Relaxed structures: Fm-3m PbSe(110) on I-42d CuGaSe2(101)

4 cells of PbSe(110) on 3 of CuGaSe2(101), with [1-11] along [1-3-1]; the film is strained by +0.7% and −3.4% in the plane and +2.4% along its normal. The learned potential PET-MAD placed the film on the substrate, for up to three pairs of terminations. DFT then relaxed up to 6 Å on each side of the interface, with the rest of the substrate held and the rest of the film rigid, and the same atoms of each slab alone.

The interface (30 Cu, 30 Ga, 44 Pb and 104 Se atoms), relaxed in r2SCAN+rVV10:
208
Lattice="8.3915 6.1885 0 -8.3915 6.1885 0 0 0 61.44" pbc="T T F"
Se -1.78 1.667 6.704
Se -4.577 7.855 6.704
Se 1.018 7.855 6.704
Cu -0.081 0.382 7.394
Cu -2.878 6.571 7.394
Cu 2.717 6.571 7.394
Cu -0.322 2.949 7.99
Cu -3.119 9.137 7.99
Cu 2.475 9.137 7.99
Se -6.889 5.226 8.287
Se -1.294 5.226 8.287
Se 4.3 5.226 8.287
Ga -5.51 7.199 8.796
Ga 0.085 7.199 8.796
Ga 5.679 7.199 8.796
Se 1.42 2.841 9.54
Se -1.377 9.029 9.54
Se 4.217 9.029 9.54
Ga -2.793 4.752 10.137
Ga 2.802 4.752 10.137
Ga 0.004 10.941 10.137
Se -4.199 6.607 10.775
Se 1.395 6.607 10.775
Se 6.989 6.607 10.775
Cu -0.005 2.265 11.379
Cu -2.803 8.454 11.379
Cu 2.792 8.454 11.379
Se -1.377 4.126 12.003
Se 4.217 4.126 12.003
Se 1.42 10.314 12.003
Cu -5.594 5.989 12.626
Cu 0 5.989 12.626
Cu 5.594 5.989 12.626
Se 1.399 1.654 13.231
Se -1.399 7.842 13.231
Se 4.196 7.842 13.231
Ga -2.797 3.527 13.874
Ga 2.797 3.527 13.874
Ga 0 9.715 13.874
Se -4.217 5.39 14.498
Se 1.377 5.39 14.498
Se 6.971 5.39 14.498
Ga 0 1.065 15.121
Ga -2.797 7.253 15.121
Ga 2.797 7.253 15.121
Se -1.399 2.938 15.764
Se -4.196 9.126 15.764
Se 1.399 9.126 15.764
Cu -5.594 4.791 16.369
Cu 0 4.791 16.369
Cu 5.594 4.791 16.369
Se -6.971 6.654 16.993
Se -1.377 6.654 16.993
Se 4.217 6.654 16.993
Cu -2.797 2.329 17.616
Cu 2.797 2.329 17.616
Cu 0 8.518 17.616
Se -4.196 4.183 18.221
Se 1.399 4.183 18.221
Se -1.399 10.371 18.221
Ga -2.797 6.055 18.864
Ga 2.797 6.055 18.864
Ga 0 12.244 18.864
Se -1.42 1.73 19.488
Se -4.217 7.919 19.488
Se 1.377 7.919 19.488
Ga 0 3.593 20.112
Ga -2.797 9.782 20.112
Ga 2.797 9.782 20.112
Se -6.993 5.466 20.755
Se -1.399 5.466 20.755
Se 4.196 5.466 20.755
Cu -5.594 7.32 21.359
Cu 0 7.32 21.359
Cu 5.594 7.32 21.359
Se 1.42 2.994 21.983
Se -1.377 9.183 21.983
Se 4.217 9.183 21.983
Cu -2.797 4.858 22.607
Cu 2.797 4.858 22.607
Cu 0 11.046 22.607
Se -4.196 6.711 23.211
Se 1.399 6.711 23.211
Se 6.993 6.711 23.211
Ga 0 2.396 23.854
Ga -2.797 8.584 23.854
Ga 2.797 8.584 23.854
Se -1.42 4.259 24.478
Se 4.174 4.259 24.478
Se 1.377 10.447 24.478
Ga -5.594 6.122 25.102
Ga 0 6.122 25.102
Ga 5.594 6.122 25.102
Se 1.403 1.806 25.761
Se -1.407 7.997 25.766
Se 4.187 7.962 25.755
Cu -2.806 3.627 26.337
Cu 2.853 3.626 26.403
Cu 0.027 9.828 26.358
Se 7.008 5.5 26.932
Se -4.108 5.562 26.908
Se 1.425 5.502 26.959
Cu -0.005 1.169 27.594
Cu 2.914 7.27 27.689
Cu -2.798 7.446 27.661
Se 1.533 9.181 28.1
Se -1.465 2.98 28.212
Se -4.243 9.245 28.365
Ga -5.57 4.956 28.709
Ga -0.166 4.997 28.69
Ga 5.629 4.922 28.838
Se -7.032 6.72 29.473
Se -1.413 6.861 29.547
Se 4.186 6.691 29.648
Ga 0.191 8.599 30.043
Ga -2.825 2.439 30.205
Ga 2.559 2.481 30.155
Se -0.931 10.709 30.327
Se -4.04 4.516 30.52
Se 0.909 4.191 30.65
Se 1.653 8.364 31.975
Se -1.907 2.089 32.445
Pb 2.531 5.685 32.439
Pb -6.147 5.377 32.476
Se 2.753 2.078 32.567
Pb -1.835 5.49 32.557
Pb 6.301 5.243 32.842
Se -2.015 8.357 32.917
Pb 0.347 2.3 34.544
Se -4.034 5.175 34.623
Se 0.345 5.292 34.581
Pb 0.203 8.416 34.601
Se 0.13 11.501 34.684
Pb 4.397 8.415 34.764
Pb -3.937 8.357 34.954
Se 4.322 5.18 35.063
Se -1.932 2.2 36.754
Pb -6.135 5.279 37.043
Pb -1.884 5.319 37.017
Pb 2.254 5.326 37.041
Pb 6.474 5.317 37.004
Se 2.14 2.162 37.072
Se -1.841 8.334 37.067
Se 2.338 8.394 37.089
Pb 0.175 2.189 39.214
Se -4.02 5.283 39.214
Se 0.175 5.283 39.214
Se 4.371 5.283 39.214
Pb -4.02 8.377 39.214
Pb 0.175 8.377 39.214
Pb 4.371 8.377 39.214
Se 0.175 11.472 39.214
Se -1.923 2.189 41.439
Se 2.273 2.189 41.439
Pb -6.118 5.283 41.439
Pb -1.923 5.283 41.439
Pb 2.273 5.283 41.439
Pb 6.469 5.283 41.439
Se -1.923 8.377 41.439
Se 2.273 8.377 41.439
Pb 0.175 2.189 43.663
Se -4.02 5.283 43.663
Se 0.175 5.283 43.663
Se 4.371 5.283 43.663
Pb -4.02 8.377 43.663
Pb 0.175 8.377 43.663
Pb 4.371 8.377 43.663
Se 0.175 11.472 43.663
Se -1.923 2.189 45.888
Se 2.273 2.189 45.888
Pb -6.118 5.283 45.888
Pb -1.923 5.283 45.888
Pb 2.273 5.283 45.888
Pb 6.469 5.283 45.888
Se -1.923 8.377 45.888
Se 2.273 8.377 45.888
Pb 0.175 2.189 48.113
Se -4.02 5.283 48.113
Se 0.175 5.283 48.113
Se 4.371 5.283 48.113
Pb -4.02 8.377 48.113
Pb 0.175 8.377 48.113
Pb 4.371 8.377 48.113
Se 0.175 11.472 48.113
Se -1.92 2.163 50.235
Se 2.276 2.163 50.235
Pb -6.118 5.316 50.233
Pb -1.923 5.316 50.233
Pb 2.273 5.316 50.233
Pb 6.469 5.316 50.233
Se -1.92 8.352 50.235
Se 2.276 8.352 50.235
Pb 0.175 2.191 52.706
Se -4.023 5.267 52.691
Se 0.173 5.267 52.691
Se 4.369 5.267 52.691
Pb -4.021 8.38 52.706
Pb 0.175 8.38 52.706
Pb 4.371 8.38 52.706
Se 0.173 11.456 52.691
Se -1.924 2.09 54.694
Se 2.272 2.09 54.694
Pb -6.12 5.471 54.665
Pb -1.924 5.471 54.665
Pb 2.272 5.471 54.665
Pb 6.468 5.471 54.665
Se -1.924 8.278 54.694
Se 2.272 8.278 54.694

The strained slab of Fm-3m PbSe(110) alone (44 Pb and 44 Se atoms), relaxed in r2SCAN+rVV10:
88
Lattice="8.3915 6.1885 0 -8.3915 6.1885 0 0 0 35.84" pbc="T T F"
Se 2.275 2.107 6.902
Se -1.921 2.242 6.901
Se 2.275 8.296 6.902
Se -1.92 8.43 6.901
Pb -1.92 5.043 6.952
Pb 6.471 5.043 6.952
Pb -6.116 5.476 6.956
Pb 2.276 5.476 6.956
Pb 0.178 2.167 8.893
Se -4.017 5.266 8.915
Se 0.176 5.266 8.915
Se 4.374 5.266 8.916
Pb -4.02 8.356 8.892
Pb 0.178 8.356 8.893
Pb 4.372 8.356 8.893
Se 0.176 11.454 8.915
Se 2.275 2.266 11.344
Se 2.275 8.455 11.344
Se -1.92 2.127 11.351
Pb -6.117 5.169 11.354
Pb 2.275 5.169 11.353
Pb -1.921 5.343 11.367
Pb 6.471 5.344 11.367
Se -1.921 8.316 11.35
Pb 0.177 2.198 13.473
Se -4.018 5.292 13.473
Se 0.177 5.292 13.473
Se 4.373 5.292 13.473
Pb -4.018 8.387 13.473
Pb 0.177 8.387 13.473
Pb 4.373 8.387 13.473
Se 0.177 11.481 13.473
Se -1.921 2.198 15.697
Se 2.275 2.198 15.697
Pb -6.116 5.292 15.697
Pb -1.92 5.292 15.697
Pb 2.275 5.292 15.697
Pb 6.471 5.292 15.697
Se -1.92 8.387 15.697
Se 2.275 8.387 15.697
Pb 0.177 2.198 17.922
Se -4.018 5.292 17.922
Se 0.177 5.292 17.922
Se 4.373 5.292 17.922
Pb -4.018 8.387 17.922
Pb 0.177 8.387 17.922
Pb 4.373 8.387 17.922
Se 0.177 11.481 17.922
Se -1.921 2.198 20.147
Se 2.275 2.198 20.147
Pb -6.116 5.292 20.147
Pb -1.92 5.292 20.147
Pb 2.275 5.292 20.147
Pb 6.471 5.292 20.147
Se -1.92 8.387 20.147
Se 2.275 8.387 20.147
Pb 0.177 2.198 22.372
Se -4.018 5.292 22.372
Se 0.177 5.292 22.372
Se 4.373 5.292 22.372
Pb -4.018 8.387 22.372
Pb 0.177 8.387 22.372
Pb 4.373 8.387 22.372
Se 0.177 11.481 22.372
Se -1.918 2.173 24.494
Se 2.277 2.173 24.494
Pb -6.116 5.325 24.491
Pb -1.921 5.325 24.491
Pb 2.275 5.325 24.491
Pb 6.471 5.325 24.491
Se -1.918 8.361 24.494
Se 2.278 8.361 24.494
Pb 0.177 2.2 26.965
Se -4.021 5.276 26.95
Se 0.175 5.276 26.95
Se 4.37 5.276 26.95
Pb -4.019 8.389 26.965
Pb 0.177 8.389 26.965
Pb 4.373 8.389 26.965
Se 0.175 11.465 26.95
Pb -6.118 5.48 28.924
Pb -1.922 5.48 28.924
Pb 2.274 5.48 28.924
Pb 6.47 5.48 28.924
Se -1.922 2.099 28.953
Se 2.274 2.099 28.953
Se -1.922 8.288 28.953
Se 2.274 8.288 28.953

The interface (30 Cu, 30 Ga, 44 Pb and 104 Se atoms), relaxed in r2SCAN+rVV10:
208
Lattice="8.3915 6.1885 0 -8.3915 6.1885 0 0 0 61.44" pbc="T T F"
Se -6.977 5.305 6.668
Se -1.382 5.305 6.668
Se 4.212 5.305 6.668
Se 1.314 2.914 7.679
Se -1.483 9.103 7.679
Se 4.111 9.103 7.679
Ga -5.987 7.027 7.856
Ga -0.393 7.027 7.856
Ga 5.201 7.027 7.856
Ga -2.809 4.657 8.453
Ga 2.785 4.657 8.453
Ga -0.012 10.845 8.453
Se -4.11 6.612 9.232
Se 1.484 6.612 9.232
Se 7.079 6.612 9.232
Cu 0.112 2.336 9.672
Cu -2.685 8.524 9.672
Cu 2.91 8.524 9.672
Se -1.396 4.105 10.37
Se 4.198 4.105 10.37
Se 1.401 10.294 10.37
Cu -5.627 5.978 10.985
Cu -0.032 5.978 10.985
Cu 5.562 5.978 10.985
Se 1.394 1.666 11.604
Se -1.404 7.855 11.604
Se 4.191 7.855 11.604
Ga -2.797 3.527 12.245
Ga 2.797 3.527 12.245
Ga 0 9.715 12.245
Se -4.217 5.39 12.868
Se 1.377 5.39 12.868
Se 6.971 5.39 12.868
Ga 0 1.065 13.492
Ga -2.797 7.253 13.492
Ga 2.797 7.253 13.492
Se -1.399 2.938 14.135
Se -4.196 9.126 14.135
Se 1.399 9.126 14.135
Cu -5.594 4.791 14.74
Cu 0 4.791 14.74
Cu 5.594 4.791 14.74
Se -6.971 6.654 15.364
Se -1.377 6.654 15.364
Se 4.217 6.654 15.364
Cu -2.797 2.329 15.987
Cu 2.797 2.329 15.987
Cu 0 8.518 15.987
Se -4.196 4.183 16.592
Se 1.399 4.183 16.592
Se -1.399 10.371 16.592
Ga -2.797 6.055 17.235
Ga 2.797 6.055 17.235
Ga 0 12.244 17.235
Se -1.42 1.73 17.859
Se -4.217 7.919 17.859
Se 1.377 7.919 17.859
Ga 0 3.593 18.482
Ga -2.797 9.782 18.482
Ga 2.797 9.782 18.482
Se -6.993 5.466 19.125
Se -1.399 5.466 19.125
Se 4.196 5.466 19.125
Cu -5.594 7.32 19.73
Cu 0 7.32 19.73
Cu 5.594 7.32 19.73
Se 1.42 2.994 20.354
Se -1.377 9.183 20.354
Se 4.217 9.183 20.354
Cu -2.797 4.858 20.977
Cu 2.797 4.858 20.977
Cu 0 11.046 20.977
Se -4.196 6.711 21.582
Se 1.399 6.711 21.582
Se 6.993 6.711 21.582
Ga 0 2.396 22.225
Ga -2.797 8.584 22.225
Ga 2.797 8.584 22.225
Se -1.42 4.259 22.849
Se 4.174 4.259 22.849
Se 1.377 10.447 22.849
Ga -5.594 6.122 23.473
Ga 0 6.122 23.473
Ga 5.594 6.122 23.473
Se 1.399 1.806 24.116
Se -1.399 7.995 24.116
Se 4.196 7.995 24.116
Cu -2.797 3.66 24.72
Cu 2.797 3.66 24.72
Cu 0 9.848 24.72
Se -4.174 5.523 25.344
Se 1.42 5.523 25.344
Se 7.014 5.523 25.344
Cu 0.013 1.182 25.982
Cu -2.758 7.358 26.012
Cu 2.821 7.373 25.99
Se -1.385 3.061 26.536
Se -4.199 9.21 26.526
Se 1.408 9.234 26.545
Ga 5.648 4.837 27.216
Ga -5.615 4.924 27.206
Ga -0.015 4.93 27.194
Se 4.307 6.767 27.778
Se -7.119 6.705 27.906
Se -1.308 6.853 27.873
Ga 2.709 2.423 28.337
Ga -2.745 2.507 28.453
Ga 0.164 8.688 28.559
Se 1.361 4.309 29.074
Se -4.203 4.36 29.09
Cu 2.598 6.262 29.244
Cu -3.141 6.438 29.209
Se -1.395 10.481 29.162
Cu 0.007 12.3 29.962
Se -4.51 7.993 30.293
Se 1.758 8.159 30.279
Se -1.467 1.849 30.367
Cu -3.105 9.844 30.651
Cu -0.159 3.725 30.86
Cu 2.797 10.287 31.136
Se 0.772 11.259 32.051
Pb 4.845 7.742 32.508
Pb 0.9 1.622 32.563
Se -3.704 4.65 32.702
Se 4.835 4.748 32.681
Se 0.431 5.059 32.685
Pb 0.405 7.9 32.794
Pb -3.488 7.571 33.013
Se -1.427 1.583 34.554
Pb -5.737 4.683 34.732
Pb 2.673 4.745 34.691
Se 2.609 7.845 34.73
Pb -1.488 10.915 34.71
Pb -1.526 4.623 34.797
Se -5.672 7.834 34.857
Se -1.556 7.774 35.136
Se 4.834 4.798 36.918
Se -3.736 4.737 37.029
Pb 0.564 1.584 37.125
Se 0.577 4.707 37.093
Pb -3.63 7.79 37.147
Pb 0.605 7.801 37.099
Pb 4.755 7.803 37.057
Se 0.541 10.938 37.158
Se -1.543 1.632 39.263
Pb -5.739 4.726 39.263
Pb -1.543 4.726 39.263
Pb 2.652 4.726 39.263
Se -5.739 7.82 39.263
Se -1.543 7.82 39.263
Se 2.652 7.82 39.263
Pb -1.543 10.914 39.263
Pb 0.554 1.632 41.487
Se -3.641 4.726 41.487
Se 0.554 4.726 41.487
Se 4.75 4.726 41.487
Pb -3.641 7.82 41.487
Pb 0.555 7.82 41.487
Pb 4.75 7.82 41.487
Se 0.554 10.914 41.487
Se -1.543 1.632 43.712
Pb -5.739 4.726 43.712
Pb -1.543 4.726 43.712
Pb 2.652 4.726 43.712
Se -5.739 7.82 43.712
Se -1.543 7.82 43.712
Se 2.652 7.82 43.712
Pb -1.543 10.914 43.712
Pb 0.554 1.632 45.937
Se -3.641 4.726 45.937
Se 0.554 4.726 45.937
Se 4.75 4.726 45.937
Pb -3.641 7.82 45.937
Pb 0.555 7.82 45.937
Pb 4.75 7.82 45.937
Se 0.554 10.914 45.937
Se -1.543 1.632 48.162
Pb -5.739 4.726 48.162
Pb -1.543 4.726 48.162
Pb 2.652 4.726 48.162
Se -5.739 7.82 48.162
Se -1.543 7.82 48.162
Se 2.652 7.82 48.162
Pb -1.543 10.914 48.162
Pb 0.554 1.664 50.281
Se -3.639 4.7 50.283
Se 0.557 4.7 50.283
Se 4.753 4.7 50.283
Pb -3.641 7.853 50.281
Pb 0.554 7.853 50.281
Pb 4.75 7.853 50.281
Se 0.557 10.889 50.283
Se -1.546 1.616 52.74
Se -5.742 7.804 52.74
Se -1.546 7.804 52.74
Se 2.65 7.804 52.74
Pb -5.74 4.728 52.755
Pb -1.544 4.728 52.755
Pb 2.652 4.728 52.755
Pb -1.544 10.917 52.755
Pb 0.553 1.819 54.714
Se -3.643 4.627 54.743
Se 0.553 4.627 54.743
Se 4.749 4.627 54.743
Pb -3.643 8.008 54.714
Pb 0.553 8.008 54.714
Pb 4.749 8.008 54.714
Se 0.553 10.815 54.743
